Relaxed surfaces of NiTiTeO6 (P-31c)

Miller indices refer to the conventional cell with roughly a = 5.1 Å, c = 9.0 Å. A slab's termination, or an adsorbate's site, needn't be the most stable one. Unless it was free, the lattice is the bulk crystal's, which may come from another functional.

A (11-20) slab with H added as an adsorbate (1 H, 6 Ni, 36 O, 6 Te and 6 Ti atoms, net moment 1 μB), relaxed in r2SCAN+U with the first 18 atoms held:
55
Lattice="8.7853 0 0 0 8.8469 0 0 0 21.6046" pbc="T T F"
O 8.768 1.339 6.04
O 0.003 5.764 6.038
O 5.861 0.982 6.23
O 2.738 1.057 6.181
O 2.909 5.404 6.234
O 6.033 5.48 6.181
Ti 7.143 1.878 6.905
Ti 1.627 6.303 6.907
Te 1.439 2.041 7.054
Te 7.332 6.464 7.054
Ni 4.332 0.102 7.177
Ni 4.44 4.525 7.176
O 0.107 3.278 7.631
O 8.665 7.699 7.634
O 2.85 3.162 7.859
O 5.94 3.19 7.886
O 2.831 7.614 7.887
O 5.922 7.584 7.858
O 7.243 1.126 8.641
O 1.487 1.142 8.708
O 1.526 5.544 8.702
O 7.304 5.544 8.744
O 4.415 1.187 8.853
O 4.316 5.604 8.917
Ni 0.016 4.19 9.413
Ni 8.736 8.845 9.39
Te 5.896 2.202 9.556
Ti 2.929 2.297 9.581
Ti 5.848 6.589 9.584
Te 2.824 6.679 9.577
O 4.492 3.341 10.213
O 1.344 7.634 10.333
O 4.272 7.726 10.255
O 7.322 3.14 10.425
O 1.54 3.349 10.494
O 7.132 7.815 10.456
O 5.862 1.155 11.148
O 2.97 1.377 11.191
O 2.963 5.629 11.242
O 0.343 1.037 11.313
O 5.993 5.807 11.384
Ni 4.084 0.02 11.925
Ni 4.582 4.296 11.988
H 2.754 6.218 11.992
Ti 0.77 8.221 12.111
Ti 7.203 2.179 12.277
Te 1.633 2.521 12.259
Te 6.786 7.392 12.294
O 8.454 6.626 12.624
O 2.313 8.211 12.836
O 5.968 3.179 12.893
O 8.727 3.19 12.865
O 2.978 3.628 12.929
O 7.604 0.142 12.983
O 5.171 7.719 13.098

A (11-20) slab with H added as an adsorbate (1 H, 6 Ni, 36 O, 6 Te and 6 Ti atoms, net moment 1 μB), relaxed in r2SCAN+U with the first 18 atoms held:
55
Lattice="8.7853 0 0 0 8.8469 0 0 0 21.6046" pbc="T T F"
O 8.768 1.339 6.04
O 0.003 5.764 6.038
O 5.861 0.982 6.23
O 2.738 1.057 6.181
O 2.909 5.404 6.234
O 6.033 5.48 6.181
Ti 7.143 1.878 6.905
Ti 1.627 6.303 6.907
Te 1.439 2.041 7.054
Te 7.332 6.464 7.054
Ni 4.332 0.102 7.177
Ni 4.44 4.525 7.176
O 0.107 3.278 7.631
O 8.665 7.699 7.634
O 2.85 3.162 7.859
O 5.94 3.19 7.886
O 2.831 7.614 7.887
O 5.922 7.584 7.858
O 1.485 1.105 8.706
O 7.254 1.145 8.7
O 7.303 5.547 8.723
O 1.535 5.567 8.685
O 4.434 1.152 8.877
O 4.377 5.567 8.874
Ti 2.929 2.197 9.536
Te 5.9 2.228 9.545
Ni 0.027 4.428 9.545
Te 2.923 6.617 9.524
Ti 5.911 6.652 9.61
Ni 8.747 8.84 9.583
O 4.414 3.267 10.21
O 4.337 7.716 10.209
O 1.504 3.303 10.382
O 7.248 3.305 10.418
O 1.519 7.708 10.378
O 7.261 7.654 10.553
O 2.828 1.236 11.245
O 5.93 1.245 11.19
O 2.821 5.645 11.182
O 5.789 5.67 11.247
O 0.079 1.161 11.433
O 0.016 5.606 11.461
Ni 4.314 4.323 11.901
Ni 4.38 8.785 11.893
Te 1.421 2.375 12.032
Ti 1.373 6.817 12.006
Ti 7.121 2.533 12.19
Te 7.169 6.765 12.292
O 2.72 3.351 12.915
O 5.843 3.432 12.872
O 2.881 7.781 12.927
O 5.906 8.004 12.946
O 0.021 7.596 13.017
O 8.75 3.074 13.054
H 3.183 7.61 13.824

A (11-20) slab with H added as an adsorbate (1 H, 6 Ni, 36 O, 6 Te and 6 Ti atoms, net moment 1 μB), relaxed in r2SCAN+U with the first 18 atoms held:
55
Lattice="8.7853 0 0 0 8.8469 0 0 0 21.6046" pbc="T T F"
O 8.768 1.339 6.04
O 0.003 5.764 6.038
O 5.861 0.982 6.23
O 2.738 1.057 6.181
O 2.909 5.404 6.234
O 6.033 5.48 6.181
Ti 7.143 1.878 6.905
Ti 1.627 6.303 6.907
Te 1.439 2.041 7.054
Te 7.332 6.464 7.054
Ni 4.332 0.102 7.177
Ni 4.44 4.525 7.176
O 0.107 3.278 7.631
O 8.665 7.699 7.634
O 2.85 3.162 7.859
O 5.94 3.19 7.886
O 2.831 7.614 7.887
O 5.922 7.584 7.858
O 1.484 1.132 8.72
O 7.236 1.14 8.683
O 7.288 5.531 8.708
O 1.518 5.557 8.703
O 4.403 1.155 8.88
O 4.341 5.572 8.877
Ni 8.758 0.005 9.542
Te 5.868 2.201 9.534
Te 2.874 6.64 9.542
Ti 5.848 6.631 9.532
Ti 2.888 2.258 9.598
Ni 0.003 4.397 9.597
O 4.425 3.296 10.209
O 4.349 7.689 10.207
O 7.226 3.286 10.391
O 1.516 7.697 10.417
O 7.266 7.732 10.382
O 1.502 3.227 10.586
O 2.933 1.195 11.208
O 5.91 1.241 11.209
O 2.848 5.658 11.199
O 5.943 5.69 11.233
O 8.755 1.09 11.362
O 8.671 5.571 11.475
Ni 4.426 4.428 11.868
Ni 4.435 8.737 11.899
Te 7.344 6.82 12.038
Te 1.386 2.103 12.155
Ti 7.122 2.559 12.16
Ti 1.637 6.941 12.186
O 2.91 3.504 12.9
O 5.851 3.462 12.882
O 2.907 7.848 12.88
O 6.037 7.781 12.923
O 8.716 3.059 13.043
O 0.02 7.513 13.055
H 3.32 3.098 13.675

A (11-20) slab with H added as an adsorbate (1 H, 6 Ni, 36 O, 6 Te and 6 Ti atoms, net moment 1 μB), relaxed in r2SCAN+U with the first 18 atoms held:
55
Lattice="8.7853 0 0 0 8.8469 0 0 0 21.6046" pbc="T T F"
O 8.768 1.339 6.04
O 0.003 5.764 6.038
O 5.861 0.982 6.23
O 2.738 1.057 6.181
O 2.909 5.404 6.234
O 6.033 5.48 6.181
Ti 7.143 1.878 6.905
Ti 1.627 6.303 6.907
Te 1.439 2.041 7.054
Te 7.332 6.464 7.054
Ni 4.332 0.102 7.177
Ni 4.44 4.525 7.176
O 0.107 3.278 7.631
O 8.665 7.699 7.634
O 2.85 3.162 7.859
O 5.94 3.19 7.886
O 2.831 7.614 7.887
O 5.922 7.584 7.858
O 1.471 1.107 8.708
O 7.258 1.135 8.69
O 7.298 5.549 8.717
O 1.538 5.57 8.683
O 4.437 1.156 8.875
O 4.363 5.574 8.889
Ti 2.936 2.195 9.536
Te 5.906 2.227 9.544
Ni 0.032 4.417 9.5
Te 2.906 6.637 9.544
Ni 8.743 8.737 9.47
Ti 5.894 6.651 9.62
O 4.427 3.275 10.213
O 4.349 7.735 10.205
O 1.507 3.301 10.387
O 7.278 3.274 10.409
O 1.513 7.727 10.353
O 7.291 7.649 10.545
O 5.955 1.249 11.182
O 2.845 1.288 11.243
O 2.829 5.704 11.23
O 5.783 5.697 11.265
O 8.763 5.549 11.371
O 0.138 1.148 11.73
Ni 4.339 4.359 11.905
Ni 4.388 8.828 11.911
H 0.004 4.792 12.004
Te 1.471 2.432 12.066
Ti 7.145 2.524 12.196
Ti 1.605 7.079 12.153
Te 7.166 6.835 12.314
O 5.873 3.432 12.863
O 8.771 3.376 12.87
O 2.881 7.942 12.868
O 5.955 8.106 12.941
O 2.774 3.376 12.96
O 0.024 7.536 13.077

A (11-20) slab (6 Ni, 36 O, 6 Te and 6 Ti atoms), relaxed in r2SCAN+U with the first 18 atoms held:
54
Lattice="8.7853 0 0 0 8.8469 0 0 0 21.6046" pbc="T T F"
O 8.768 1.339 6.04
O 0.003 5.764 6.038
O 5.861 0.982 6.23
O 2.738 1.057 6.181
O 2.909 5.404 6.234
O 6.033 5.48 6.181
Ti 7.143 1.878 6.905
Ti 1.627 6.303 6.907
Te 1.439 2.041 7.054
Te 7.332 6.464 7.054
Ni 4.332 0.102 7.177
Ni 4.44 4.525 7.176
O 0.107 3.278 7.631
O 8.665 7.699 7.634
O 2.85 3.162 7.859
O 5.94 3.19 7.886
O 2.831 7.614 7.887
O 5.922 7.584 7.858
O 1.496 1.112 8.709
O 7.255 1.147 8.691
O 7.276 5.535 8.71
O 1.515 5.572 8.693
O 4.43 1.149 8.887
O 4.34 5.573 8.887
Ni 8.778 0.003 9.552
Ti 2.927 2.217 9.551
Te 5.899 2.214 9.551
Ni 8.778 4.426 9.552
Te 2.872 6.638 9.552
Ti 5.843 6.637 9.551
O 4.431 3.28 10.217
O 4.34 7.703 10.217
O 1.494 3.318 10.394
O 7.255 3.281 10.411
O 1.516 7.706 10.413
O 7.275 7.74 10.394
O 5.941 1.238 11.216
O 2.848 1.268 11.245
O 2.831 5.663 11.217
O 5.922 5.691 11.245
O 0.105 1.153 11.467
O 8.664 5.575 11.472
Ni 4.331 4.327 11.927
Ni 4.44 8.749 11.927
Te 1.438 2.388 12.049
Te 7.332 6.812 12.048
Ti 7.142 2.55 12.196
Ti 1.629 6.974 12.198
O 2.737 3.373 12.921
O 5.86 3.447 12.87
O 6.034 7.796 12.922
O 2.91 7.869 12.874
O 8.767 3.086 13.066
O 0.003 7.513 13.063
